Relaxed structures from a DFT study of these cases:
- RuO4 adsorbed on a full inhibitor layer of pyridine (bound by pyridine → C5H4N* + ½ H2; 4.7 per nm²) on bare Cu(111)
- the reaction [C5H3N]H* + RuO4 → [C5H3N]ORuO2(OH)* at a full inhibitor layer of pyridine (bound by pyridine → C5H4N* + ½ H2; 4.7 per nm²) on bare Cu(111)
- RuO4 adsorbed on a full inhibitor layer of pyridine (bound by pyridine → C5H4N* + ½ H2; 4.7 per nm²), less one molecule per cell, on bare Cu(111)
- the reaction RuO4 → RuO3* + O* at a full inhibitor layer of pyridine (bound by pyridine → C5H4N* + ½ H2; 4.7 per nm²), less one molecule per cell, on bare Cu(111)

They can include metastable forms and reference structures, such as a clean host or a free molecule. Learned potentials proposed many of the starting structures, and made any amorphous part.

A slab (C30Cu108H24N6O4Ru), relaxed in r2SCAN+rVV10 with the first 54 atoms held:
173
Lattice="13.0813 0 0 -6.5407 11.3288 0 0 0 25" pbc="T T F"
Cu 2.907 0 6
Cu 7.267 0 6
Cu 11.628 0 6
Cu 0.727 1.259 6
Cu 5.087 1.259 6
Cu 9.448 1.259 6
Cu -1.454 2.518 6
Cu 2.907 2.518 6
Cu 7.267 2.518 6
Cu 0.727 3.776 6
Cu 5.087 3.776 6
Cu 9.448 3.776 6
Cu -1.454 5.035 6
Cu 2.907 5.035 6
Cu 7.267 5.035 6
Cu -3.634 6.294 6
Cu 0.727 6.294 6
Cu 5.087 6.294 6
Cu -1.454 7.553 6
Cu 2.907 7.553 6
Cu 7.267 7.553 6
Cu -3.634 8.811 6
Cu 0.727 8.811 6
Cu 5.087 8.811 6
Cu -5.814 10.07 6
Cu -1.453 10.07 6
Cu 2.907 10.07 6
Cu 1.454 0 8.056
Cu 5.814 0 8.056
Cu 10.174 0 8.056
Cu -0.727 1.259 8.056
Cu 3.634 1.259 8.056
Cu 7.994 1.259 8.056
Cu 1.454 2.518 8.056
Cu 5.814 2.518 8.056
Cu 10.174 2.518 8.056
Cu -0.727 3.776 8.056
Cu 3.634 3.776 8.056
Cu 7.994 3.776 8.056
Cu -2.907 5.035 8.056
Cu 1.454 5.035 8.056
Cu 5.814 5.035 8.056
Cu -0.727 6.294 8.056
Cu 3.634 6.294 8.056
Cu 7.994 6.294 8.056
Cu -2.907 7.553 8.056
Cu 1.454 7.553 8.056
Cu 5.814 7.553 8.056
Cu -5.087 8.811 8.056
Cu -0.727 8.811 8.056
Cu 3.634 8.811 8.056
Cu -2.907 10.07 8.056
Cu 1.454 10.07 8.056
Cu 5.814 10.07 8.056
Cu 6.548 1.235 10.047
Cu 2.173 1.255 10.042
Cu -0.001 0.012 10.083
Cu 10.906 1.245 10.122
Cu 4.362 2.498 10.145
Cu 8.736 2.502 10.087
Cu 2.171 3.768 10.14
Cu 6.522 3.787 10.134
Cu 10.899 3.776 10.083
Cu 0.001 5.017 10.131
Cu 4.363 5.001 10.089
Cu -2.209 6.292 10.094
Cu 2.182 6.282 10.085
Cu 6.518 6.273 10.147
Cu -0.002 7.542 10.12
Cu 4.362 7.546 10.108
Cu 8.712 7.522 10.062
Cu -2.175 8.812 10.109
Cu 2.156 8.802 10.085
Cu 6.527 8.793 10.122
Cu -4.402 10.059 10.069
Cu 4.361 10.059 10.119
Cu -2.164 11.317 10.091
Cu 2.174 11.317 10.116
Cu -0.015 2.511 10.16
Cu 8.715 5.017 10.169
Cu -0.016 10.035 10.156
Cu 7.289 2.486 12.033
Cu -3.702 8.847 12.043
Cu -3.642 11.293 12.028
Cu 11.694 0.028 12.149
Cu 5.15 1.223 12.148
Cu 9.426 1.153 12.132
Cu 2.928 2.413 12.138
Cu -1.495 5.045 12.093
Cu 2.923 5.059 12.121
Cu 0.761 6.284 12.126
Cu 7.294 7.545 12.145
Cu -1.49 7.585 12.13
Cu 2.891 7.57 12.113
Cu 2.92 10.076 12.142
Cu 7.229 0.009 12.155
Cu 0.787 1.254 12.162
Cu -1.474 2.584 12.185
Cu 5.087 3.664 12.232
Cu 9.475 3.732 12.192
Cu 0.7 3.814 12.245
Cu 7.25 4.925 12.234
Cu 5.03 6.258 12.162
Cu -3.665 6.36 12.213
Cu 5.114 8.719 12.177
Cu -1.564 10.003 12.244
Cu -5.811 10.115 12.151
Cu 0.636 8.784 12.326
O 2.234 8.852 13.37
O -2.041 6.24 13.597
C 6.145 0.418 13.827
C 1.852 2.027 13.812
C 4.115 5.541 13.819
C 8.064 6.853 13.847
C 10.247 2.883 13.881
C 5.738 10.635 13.885
N 9.785 1.598 14.007
O 0.884 6.024 14.028
N 5.564 9.288 14.025
N 1.105 3.138 14.104
N 4.581 4.277 14.068
N 7.61 5.586 14.094
N -1.253 10.715 14.094
Ru -0.527 6.999 14.472
H 2.93 0.371 14.647
H 7.307 1.99 14.703
H 3.163 7.263 14.694
H -4.155 8.608 14.724
C 6.647 1.155 14.908
C 2.345 1.253 14.875
C 3.584 6.281 14.889
C 8.566 7.603 14.922
C 12.505 0.062 15.042
H -0.465 1.135 14.958
H -2.176 4.602 14.984
C 10.562 3.577 15.059
C 9.654 0.992 15.183
H 5.558 7.61 15.215
C 5.656 8.688 15.211
H 2.769 11.29 15.156
C 4.538 3.754 15.295
C 7.633 5.073 15.325
C -1.634 10.432 15.338
H 4.877 2.732 15.391
C 0.826 3.467 15.368
H 7.264 4.059 15.431
H 0.234 4.361 15.509
H -2.342 9.624 15.454
O -0.76 7.965 15.833
C 6.309 0.822 16.213
C 2.074 1.599 16.189
C 3.589 5.759 16.174
C 8.598 7.074 16.201
C 10.391 2.968 16.298
C 6.012 10.781 16.288
C 9.935 1.658 16.37
C 1.289 2.717 16.442
C 4.077 4.475 16.384
C 8.112 5.788 16.412
C 5.869 9.404 16.378
C -1.129 11.117 16.436
H 2.463 0.997 17.004
H 6.73 1.379 17.045
H 3.194 6.344 16.998
H -4.082 7.654 17.026
H 12.708 0.053 17.178
H 10.618 3.52 17.205
H 9.811 1.146 17.316
H 5.928 8.882 17.326
H 4.075 4.019 17.366
H 8.118 5.333 17.395
H -1.427 10.823 17.434
H 1.044 3.024 17.451

A slab (C30Cu108H24N6O4Ru, net moment 1.8 μB), relaxed in r2SCAN+rVV10 with the first 54 atoms held:
173
Lattice="13.0813 0 0 -6.5407 11.3288 0 0 0 25" pbc="T T F"
Cu 2.907 0 6
Cu 7.267 0 6
Cu 11.628 0 6
Cu 0.727 1.259 6
Cu 5.087 1.259 6
Cu 9.448 1.259 6
Cu -1.454 2.518 6
Cu 2.907 2.518 6
Cu 7.267 2.518 6
Cu 0.727 3.776 6
Cu 5.087 3.776 6
Cu 9.448 3.776 6
Cu -1.454 5.035 6
Cu 2.907 5.035 6
Cu 7.267 5.035 6
Cu -3.634 6.294 6
Cu 0.727 6.294 6
Cu 5.087 6.294 6
Cu -1.454 7.553 6
Cu 2.907 7.553 6
Cu 7.267 7.553 6
Cu -3.634 8.811 6
Cu 0.727 8.811 6
Cu 5.087 8.811 6
Cu -5.814 10.07 6
Cu -1.453 10.07 6
Cu 2.907 10.07 6
Cu 1.454 0 8.056
Cu 5.814 0 8.056
Cu 10.174 0 8.056
Cu -0.727 1.259 8.056
Cu 3.634 1.259 8.056
Cu 7.994 1.259 8.056
Cu 1.454 2.518 8.056
Cu 5.814 2.518 8.056
Cu 10.174 2.518 8.056
Cu -0.727 3.776 8.056
Cu 3.634 3.776 8.056
Cu 7.994 3.776 8.056
Cu -2.907 5.035 8.056
Cu 1.454 5.035 8.056
Cu 5.814 5.035 8.056
Cu -0.727 6.294 8.056
Cu 3.634 6.294 8.056
Cu 7.994 6.294 8.056
Cu -2.907 7.553 8.056
Cu 1.454 7.553 8.056
Cu 5.814 7.553 8.056
Cu -5.087 8.811 8.056
Cu -0.727 8.811 8.056
Cu 3.634 8.811 8.056
Cu -2.907 10.07 8.056
Cu 1.454 10.07 8.056
Cu 5.814 10.07 8.056
Cu 6.548 1.235 10.048
Cu 2.173 1.256 10.041
Cu 0.002 0.013 10.082
Cu 10.907 1.248 10.12
Cu 4.365 2.497 10.145
Cu 8.736 2.504 10.087
Cu 2.172 3.768 10.14
Cu 6.522 3.787 10.135
Cu 10.899 3.776 10.086
Cu 0.001 5.016 10.139
Cu 4.361 5.001 10.091
Cu -2.213 6.288 10.091
Cu 2.179 6.281 10.091
Cu 6.517 6.273 10.146
Cu 0 7.538 10.122
Cu 4.362 7.547 10.11
Cu 8.71 7.521 10.061
Cu -2.178 8.807 10.105
Cu 2.157 8.801 10.084
Cu 6.525 8.795 10.122
Cu -4.402 10.059 10.07
Cu 4.363 10.063 10.116
Cu -2.165 11.317 10.09
Cu 2.174 11.318 10.11
Cu -0.014 2.512 10.164
Cu 8.714 5.014 10.169
Cu -0.016 10.034 10.151
Cu 7.29 2.487 12.033
Cu -3.706 8.846 12.041
Cu -3.641 11.293 12.029
Cu 11.696 0.038 12.144
Cu 9.421 1.156 12.121
Cu 2.935 2.413 12.133
Cu -1.495 5.052 12.098
Cu 2.924 5.059 12.125
Cu 0.758 6.28 12.144
Cu -1.486 7.583 12.117
Cu 2.885 7.573 12.12
Cu 7.283 7.553 12.143
Cu 2.927 10.083 12.133
Cu 7.228 0.011 12.153
Cu 5.151 1.221 12.154
Cu 0.792 1.258 12.166
Cu -1.474 2.587 12.193
Cu 5.092 3.666 12.234
Cu 9.476 3.731 12.2
Cu 0.702 3.812 12.249
Cu 7.252 4.926 12.236
Cu 5.029 6.263 12.163
Cu 9.405 6.361 12.199
Cu 5.108 8.726 12.18
Cu -1.562 9.997 12.223
Cu -5.814 10.122 12.155
Cu 0.643 8.788 12.309
O 2.229 8.876 13.361
O -2.116 6.231 13.631
C 6.116 0.394 13.826
C 1.882 2.029 13.814
C 4.118 5.541 13.821
C 10.258 2.856 13.888
C 8.026 6.876 13.851
C 5.75 10.649 13.879
N 9.771 1.579 13.998
N 5.555 9.305 14.027
N 1.132 3.138 14.106
N 4.6 4.284 14.072
N 7.623 5.592 14.091
O 0.955 6.107 14.07
N -1.239 10.653 14.078
Ru -0.597 6.878 14.485
H 2.98 0.383 14.65
H 7.242 1.975 14.729
H 3.159 7.26 14.697
H -4.245 8.656 14.733
C 6.609 1.117 14.919
H -0.432 1.152 14.941
C 2.386 1.26 14.876
C 3.591 6.283 14.892
C 8.52 7.634 14.924
C 12.525 0.08 15.032
H -2.131 4.541 15.026
C 10.584 3.524 15.078
H 2.725 11.262 15.121
C 9.625 0.958 15.165
H 5.519 7.638 15.23
C 5.634 8.713 15.218
C 4.582 3.771 15.303
C 7.689 5.067 15.316
C -1.581 10.31 15.317
H 4.937 2.755 15.404
C 0.863 3.472 15.371
H 7.36 4.039 15.418
H -2.241 9.46 15.421
H 0.275 4.37 15.513
O -0.721 7.786 15.934
C 6.297 0.737 16.22
C 2.117 1.608 16.19
C 3.614 5.768 16.179
C 8.596 7.093 16.196
C 10.399 2.901 16.309
C 6.019 10.808 16.282
C 9.916 1.601 16.361
C 1.33 2.725 16.444
C 4.121 4.493 16.392
C 8.164 5.787 16.402
C 5.853 9.434 16.381
C -1.09 10.988 16.427
H 2.513 1.009 17.005
H 3.216 6.353 17.002
H -4.089 7.678 17.02
H 6.708 1.288 17.061
H 12.721 0.083 17.168
H 10.638 3.437 17.223
H 9.781 1.078 17.3
H 5.9 8.918 17.332
H 4.135 4.044 17.377
H 8.207 5.322 17.379
H -1.355 10.65 17.42
H 1.091 3.035 17.454
